Relaxed structures from a DFT study of a C vacancy near the interface of SiO2 on the polar faces of 4H-SiC

They can include metastable forms and reference structures, such as a clean host or a free molecule. Learned potentials proposed many of the starting structures, and made any amorphous part.

A periodic cell (C181H16O126Si240, charge +2), relaxed in HSE06:
563
Lattice="10.6704 11.089 0 -11.524 11.089 0 -0.8096 0.6209 25.9901" pbc="T T T"
C 4.06 4.634 0.513
C 3.631 15.725 0.518
C -7.931 7.626 0.641
C 3.167 7.626 0.633
C 0.971 5.305 0.73
C -4.944 6.865 0.716
C 6.155 6.865 0.713
C -2.825 9.033 0.713
C 8.273 9.034 0.713
C -3.561 12.136 0.745
C 7.538 12.141 0.74
C -6.588 12.722 0.658
C 4.506 12.726 0.661
C 0.541 16.391 0.735
C 1.887 2.382 0.773
C -1.082 3.057 0.802
C -1.912 6.072 0.811
C 0.182 8.292 0.816
C -5.793 9.817 0.794
C 5.305 9.82 0.793
C -8.78 10.562 0.773
C 2.317 10.563 0.773
C -0.673 11.204 0.781
C 10.424 11.206 0.78
C 1.459 13.472 0.775
C -1.511 14.141 0.805
C -4.492 14.979 0.791
C 6.604 14.983 0.791
C -2.34 17.157 0.818
C -0.245 19.38 0.818
Si 2.752 5.853 1.174
Si -7.896 13.987 1.24
Si 3.199 13.99 1.242
Si 2.323 16.943 1.18
Si -6.224 8.087 1.342
Si 4.875 8.087 1.336
Si 1.894 8.82 1.348
Si -4.065 10.328 1.28
Si 7.035 10.33 1.276
Si -5.789 16.219 1.299
Si 5.307 16.221 1.302
Si 0.608 3.583 1.392
Si -2.36 4.324 1.395
Si -0.227 6.586 1.443
Si -3.245 7.323 1.355
Si -1.118 9.501 1.385
Si -7.064 11.044 1.37
Si 4.033 11.046 1.368
Si -10.065 11.752 1.391
Si 1.031 11.752 1.39
Si -4.928 13.265 1.361
Si 6.17 13.268 1.358
Si 0.178 14.67 1.396
Si -2.788 15.409 1.4
Si -0.654 17.675 1.446
Si -3.671 18.412 1.355
Si 1.467 19.91 1.354
Si -1.543 20.592 1.385
Si -1.893 12.455 1.509
Si 9.207 12.458 1.505
C 2.749 5.842 3.129
C 2.321 16.933 3.135
C -3.224 7.319 3.241
C -6.222 8.072 3.227
C 4.875 8.072 3.223
C 1.903 8.805 3.239
C -4.066 10.312 3.201
C 7.033 10.314 3.198
C -4.932 13.24 3.247
C 6.166 13.242 3.246
C -7.904 13.986 3.17
C 3.191 13.988 3.173
C -5.798 16.2 3.202
C 5.298 16.202 3.205
C -3.65 18.408 3.241
C 1.477 19.894 3.243
C 0.618 3.61 3.272
C -2.363 4.359 3.27
C -0.224 6.572 3.297
C -1.101 9.521 3.268
C -7.064 11.036 3.251
C 4.033 11.037 3.25
C -10.057 11.757 3.272
C 1.039 11.757 3.272
C -1.925 12.476 3.344
C 9.174 12.478 3.341
C 0.19 14.699 3.275
C -2.791 15.446 3.274
C -0.65 17.661 3.301
C -1.526 20.611 3.268
Si 2.341 4.125 3.822
Si 4.446 6.339 3.821
Si 1.495 7.069 3.849
Si -4.509 8.572 3.838
Si 6.591 8.572 3.832
Si -6.217 14.475 3.845
Si 4.881 14.478 3.843
Si 1.911 15.217 3.823
Si 4.018 17.431 3.827
Si 0.21 1.896 3.924
Si -0.654 4.844 3.894
Si -3.663 5.596 3.857
Si -1.519 7.803 3.89
Si -7.493 9.307 3.87
Si 3.604 9.307 3.861
Si 0.614 10.025 3.879
Si -2.375 10.75 3.903
Si 8.726 10.752 3.899
Si -5.356 11.517 3.866
Si 5.743 11.519 3.859
Si -8.34 12.267 3.86
Si 2.755 12.269 3.855
Si -0.221 12.986 3.923
Si -3.229 13.722 3.894
Si 7.871 13.724 3.889
Si -1.082 15.934 3.896
Si -4.089 16.684 3.856
Si 1.069 18.162 3.856
Si -1.945 18.894 3.891
Si 0.19 21.115 3.885
C 2.341 4.123 5.737
C 4.449 6.34 5.728
C 1.49 7.069 5.747
C -4.511 8.564 5.741
C 6.587 8.564 5.736
C -6.215 14.468 5.748
C 4.882 14.47 5.747
C 1.912 15.216 5.738
C 4.023 17.431 5.735
C 0.199 1.896 5.8
C -0.658 4.847 5.775
C -3.66 5.594 5.752
C -1.517 7.805 5.775
C -7.493 9.303 5.766
C 3.604 9.302 5.763
C 0.617 10.028 5.777
C -2.377 10.753 5.785
C 8.723 10.754 5.782
C -5.358 11.504 5.76
C 5.741 11.505 5.758
C -8.342 12.26 5.765
C 2.753 12.262 5.765
C -0.231 12.987 5.799
C -3.231 13.72 5.777
C 7.869 13.721 5.773
C -1.085 15.938 5.777
C -4.086 16.684 5.751
C 1.064 18.161 5.755
C -1.943 18.896 5.776
C 0.192 21.117 5.781
Si 0.638 3.626 6.378
Si -2.373 4.361 6.371
Si 2.759 5.839 6.376
Si -0.221 6.575 6.367
Si -3.238 7.326 6.362
Si -6.216 8.066 6.372
Si 4.883 8.059 6.354
Si 1.9 8.791 6.373
Si -1.093 9.529 6.396
Si -4.087 10.276 6.396
Si 7.018 10.275 6.381
Si -7.063 11.024 6.391
Si 4.034 11.025 6.37
Si -10.043 11.755 6.403
Si 1.046 11.758 6.389
Si -1.951 12.483 6.384
Si 9.152 12.483 6.381
Si -4.942 13.224 6.377
Si 6.16 13.229 6.364
Si -7.914 13.979 6.386
Si 3.181 13.986 6.374
Si 0.209 14.718 6.378
Si -2.8 15.449 6.372
Si -5.797 16.197 6.357
Si 5.298 16.201 6.36
Si 2.333 16.933 6.384
Si -0.645 17.667 6.371
Si -3.661 18.414 6.359
Si 1.479 19.886 6.391
Si -1.514 20.618 6.398
C -0.216 6.578 8.248
C -3.24 7.33 8.241
C -5.802 16.199 8.245
C -3.666 18.421 8.241
C 0.642 3.625 8.26
C -2.37 4.355 8.254
C 2.756 5.838 8.279
C -6.215 8.062 8.271
C 4.883 8.054 8.257
C -9.193 8.795 8.285
C 1.9 8.786 8.271
C -1.09 9.532 8.286
C -4.087 10.278 8.291
C 7.018 10.279 8.282
C -7.066 11.019 8.291
C 4.031 11.019 8.299
C -10.047 11.757 8.296
C 1.042 11.762 8.287
C -1.952 12.479 8.259
C 9.147 12.478 8.259
C -4.947 13.213 8.263
C 6.157 13.217 8.255
C -7.913 13.972 8.287
C 3.178 13.979 8.281
C 0.214 14.717 8.261
C -2.797 15.446 8.254
C 5.293 16.198 8.251
C 2.329 16.928 8.288
C -0.643 17.67 8.25
C -1.516 20.623 8.287
Si -1.058 3.104 8.846
Si -1.94 6.113 8.823
Si -1.489 14.194 8.847
Si -4.536 14.943 8.834
Si 6.564 14.952 8.834
Si -2.364 17.202 8.824
Si 1.049 5.341 8.906
Si -4.939 6.831 8.89
Si -7.912 7.565 8.919
Si 3.184 7.555 8.903
Si 0.188 8.294 8.896
Si -2.808 9.043 8.902
Si -5.793 9.782 8.923
Si 5.327 9.76 8.865
Si -8.767 10.52 8.917
Si 2.297 10.51 8.857
Si -11.761 11.264 8.906
Si -0.677 11.264 8.903
Si -3.655 12.005 8.915
Si 7.45 12.007 8.907
Si -6.645 12.737 8.94
Si 4.459 12.77 8.884
Si -9.616 13.486 8.923
Si 1.476 13.494 8.917
Si -7.493 15.691 8.914
Si 3.601 15.699 8.924
Si 0.622 16.437 8.911
Si -5.36 17.912 8.884
Si -0.23 19.388 8.902
Si -3.225 20.13 8.9
C -1.049 3.089 10.71
C -1.939 6.115 10.675
C -1.475 14.18 10.709
C -4.546 14.936 10.686
C 6.548 14.928 10.69
C -2.369 17.21 10.675
C 1.048 5.337 10.818
C -4.939 6.821 10.789
C -7.909 7.559 10.828
C 3.19 7.562 10.815
C 0.196 8.292 10.793
C -2.805 9.039 10.798
C -5.791 9.779 10.829
C 5.315 9.769 10.81
C -8.773 10.518 10.808
C 2.305 10.513 10.779
C -11.771 11.271 10.8
C -0.667 11.27 10.799
C -3.647 12.009 10.828
C 7.445 12.009 10.826
C -9.619 13.494 10.831
C 1.476 13.496 10.831
C -7.49 15.694 10.823
C 3.602 15.677 10.844
C 0.62 16.43 10.822
C -5.367 17.922 10.788
C -0.24 19.382 10.795
C -3.241 20.136 10.802
C -6.647 12.735 10.871
C 4.451 12.755 10.861
Si 4.018 11.008 11.033
Si -2.368 4.349 11.091
Si -2.798 15.441 11.09
Si -5.334 5.086 11.394
Si 2.759 5.829 11.448
Si -0.262 6.552 11.392
Si -3.222 7.293 11.387
Si -9.205 8.795 11.423
Si 1.898 8.778 11.407
Si -1.091 9.536 11.389
Si -4.082 10.277 11.44
Si 7.024 10.287 11.433
Si -10.053 11.759 11.408
Si 1.036 11.774 11.395
Si 6.188 13.251 11.447
Si -5.759 16.176 11.385
Si -0.691 17.65 11.398
Si -3.648 18.385 11.387
Si -1.514 20.63 11.394
Si -1.507 1.424 11.451
Si 0.602 3.614 11.454
Si 4.885 8.044 11.457
Si -6.202 8.056 11.467
Si -7.078 10.993 11.484
Si -1.941 12.514 11.451
Si -4.922 13.25 11.452
Si -7.926 13.983 11.501
Si 3.147 13.978 11.525
Si 0.166 14.717 11.452
Si 2.329 16.927 11.46
C -2.374 4.324 12.816
C -2.79 15.423 12.814
C 1.07 11.738 13.244
C -5.292 5.065 13.274
C -0.289 6.527 13.293
C -3.205 7.257 13.282
C 1.895 8.815 13.286
C -1.087 9.546 13.258
C -4.08 10.276 13.326
C 6.966 10.276 13.331
C -10.055 11.761 13.264
C -5.714 16.176 13.264
C -0.72 17.617 13.3
C -3.634 18.355 13.284
C 1.442 19.877 13.298
C -1.529 20.645 13.264
C -1.527 1.446 13.431
C 0.556 3.619 13.407
C 2.779 5.857 13.356
C -6.184 8.048 13.408
C 4.905 8.083 13.413
C -7.081 10.975 13.408
C -1.932 12.534 13.434
C 6.151 13.241 13.386
C -4.904 13.266 13.383
C 0.134 14.713 13.401
C 2.354 16.93 13.367
C 3.15 13.949 13.526
C -7.947 14.007 13.465
O 3.98 10.941 13.724
Si -0.91 4.78 13.843
Si -3.469 5.428 13.794
Si -1.513 7.803 13.843
Si -1.34 15.88 13.845
Si -3.892 16.517 13.793
Si -1.936 18.899 13.848
Si -2.741 2.873 13.885
Si -6.548 6.295 13.928
Si 4.544 6.287 13.926
Si 1.415 7.058 13.893
Si -10.488 10.043 13.888
Si 0.598 10.032 13.868
Si -2.374 10.768 13.928
Si 8.722 10.775 13.934
Si -3.172 13.967 13.877
Si 0.986 18.154 13.903
Si 0.223 1.866 13.996
Si 2.239 4.186 14.043
Si -4.44 8.523 13.96
Si 6.662 8.509 13.973
Si -7.548 9.211 14.042
Si -5.358 11.516 13.972
Si 5.784 11.527 14.03
Si -8.368 12.229 13.966
Si -0.196 12.966 13.976
Si -6.18 14.501 13.962
Si 4.911 14.505 13.992
Si 3.528 9.14 14.098
Si 1.797 15.285 14.068
Si 2.63 12.225 14.164
C -2.386 4.397 15.135
C -2.808 15.492 15.133
H 1.269 7.169 15.338
H 0.829 18.218 15.351
O 4.789 6.172 15.549
O -1.556 7.938 15.469
O -10.447 10.212 15.529
O 0.721 10.213 15.504
O -1.999 19.033 15.476
O -6.303 6.154 15.551
O -4.104 8.558 15.585
O 6.977 8.563 15.596
O -2.35 10.505 15.553
O 8.701 10.511 15.557
O -5.45 11.531 15.585
O 5.584 11.533 15.611
O -8.582 12.108 15.593
O 0.122 12.779 15.621
O -6.01 14.73 15.585
O 5.095 14.714 15.612
O 0.421 1.654 15.652
O 1.974 4.488 15.652
O -7.776 8.932 15.655
O 3.321 8.948 15.693
O 1.545 15.569 15.677
Si -2.61 8.997 16.122
Si 1.252 11.647 16.1
Si -3.045 20.088 16.135
H -2.401 4.435 16.22
Si -10.004 11.626 16.226
H -2.826 15.533 16.218
Si -6.343 16.006 16.522
Si 4.757 16.009 16.535
H -0.703 1.79 17.093
Si 2.385 5.116 17.098
O 2.426 6.736 17.083
Si -8.012 8.248 17.124
H -1.053 12.893 17.123
Si 1.965 16.229 17.113
O 2.022 17.84 17.092
Si 3.056 8.22 17.163
Si -5.285 11.839 17.151
Si 5.77 11.841 17.192
O -4.036 12.847 17.314
O 7.002 12.856 17.339
O 3.443 15.647 17.397
O -7.654 15.656 17.391
O -4.835 5.296 17.664
O -2.344 8.942 17.682
O 1.431 11.517 17.7
O -6.613 12.567 17.736
O 4.413 12.564 17.717
O -5.262 16.374 17.652
O -2.782 20.04 17.697
O -6.55 8.186 17.793
O 4.515 8.178 17.826
O -9.884 11.486 17.822
O -1.1 1.543 17.936
O -5.025 10.406 17.868
O 6.025 10.399 17.877
O -1.466 12.634 17.951
O -9.008 9.1 18.07
O 2.046 9.076 18.075
O 1.499 4.573 18.329
O 1.081 15.679 18.345
Si -2.887 13.24 18.381
Si 8.172 13.251 18.395
O -2.396 3.784 18.499
O -2.791 14.865 18.495
O -2.153 6.482 18.716
Si -5.516 9.073 18.651
Si 5.57 9.053 18.671
O -2.571 17.567 18.695
Si -2.695 7.996 18.938
Si -9.621 10.318 18.947
Si 1.515 10.368 18.898
Si -3.13 19.068 18.94
O -4.744 19.149 19.037
O -4.304 8.089 19.066
Si -6.965 13.306 19.14
Si 4.117 13.315 19.143
Si -5.218 5.044 19.262
O -8.528 13.69 19.264
O 2.563 13.699 19.303
Si -5.641 16.128 19.254
O -6.044 14.579 19.413
O 5.058 14.575 19.392
Si -2.401 5.073 19.488
Si -2.816 16.158 19.474
O 0.084 10.152 19.603
Si 1.888 3.697 19.657
H -6.273 5.932 19.74
Si 1.457 14.808 19.676
H -6.686 17.029 19.729
O -0.361 21.099 19.657
O -3.325 12.546 19.773
O 7.742 12.555 19.786
O 4.875 9.538 20.026
O -6.25 9.553 19.988
O -3.874 5.223 20.14
O 2.546 10.686 20.119
O -4.29 16.313 20.121
O 0.535 2.992 20.193
O -1.987 8.625 20.226
O -8.591 10.668 20.165
O 4.581 12.242 20.244
O 0.107 14.095 20.205
O -6.558 12.248 20.276
O -2.477 19.676 20.266
O -1.303 4.84 20.637
O -1.726 15.945 20.636
Si -7.041 10.768 20.674
Si 4.081 10.775 20.671
Si -0.961 9.735 20.78
Si -1.435 20.775 20.821
O 2.441 4.648 20.873
O 2.011 15.756 20.89
Si -0.505 3.59 21.294
O -1.826 10.992 21.314
O 9.24 10.973 21.303
Si -2.84 12.258 21.282
Si 8.247 12.254 21.287
Si -0.94 14.694 21.303
O -1.55 2.457 21.738
O -1.989 13.563 21.741
O 1.066 6.69 21.753
O 0.628 17.795 21.77
O -0.171 9.028 22.007
O -0.671 20.106 22.079
Si 1.663 5.242 22.175
O -6.574 10.686 22.22
O 4.512 10.716 22.225
O -4.168 12.022 22.198
O 6.924 12.033 22.212
Si 1.227 16.346 22.189
O 0.421 4.215 22.486
O -0.013 15.316 22.496
Si 0.216 7.65 22.739
Si -0.233 18.728 22.773
Si -5.466 11.532 23.064
Si 5.628 11.544 23.078
O -1.11 6.822 23.216
O -1.55 17.881 23.227
O 2.541 5.496 23.509
O 2.105 16.598 23.523
O -6.293 12.663 23.839
O 4.806 12.673 23.855
O 1.159 7.935 24.029
O -2.253 4.478 24.127
O -2.692 15.552 24.13
O 0.715 19.014 24.058
O -7.399 14.791 24.244
O 3.684 14.795 24.242
O -1.336 2.043 24.34
O -6.021 5.997 24.332
O -7.166 8.187 24.29
O 3.941 8.194 24.285
O -4.424 8.251 24.306
O -4.925 10.658 24.297
O 6.164 10.655 24.301
O -1.766 13.122 24.34
O -6.446 17.087 24.328
O -4.844 19.341 24.304
O -8.717 10.12 24.353
O 2.39 10.127 24.355
O -2.382 10.376 24.361
O -11.097 11.258 24.354
O 0.001 11.251 24.354
O -8.891 12.674 24.384
O 2.201 12.677 24.385
O -2.814 21.477 24.359
Si -1.494 5.899 24.482
Si -1.932 16.967 24.495
Si -7.841 16.264 24.615
Si 3.251 16.27 24.621
Si -5.782 7.519 24.838
Si 5.32 7.519 24.835
Si -8.66 8.566 24.78
Si 2.445 8.571 24.771
Si -3.782 9.677 24.848
Si 7.316 9.68 24.848
Si -7.438 13.293 24.76
Si 3.652 13.301 24.766
Si -9.597 11.327 24.919
Si 1.501 11.328 24.92
Si -1.464 11.63 24.907
Si 9.633 11.638 24.907
Si -2.294 3.136 25.066
Si -2.726 14.212 25.07
O -0.092 5.68 25.308
O -0.526 16.754 25.316
O -2.532 6.78 25.371
O -4.075 13.233 25.361
O 7.026 13.242 25.357
O -2.967 17.855 25.378
H 0.996 3.01 25.669
H -0.648 8.866 25.712
H -6.632 10.448 25.691
H 4.464 10.452 25.691
H 0.567 14.102 25.671
H -5.271 15.586 25.687
H 5.823 15.591 25.687
H -1.073 19.955 25.714
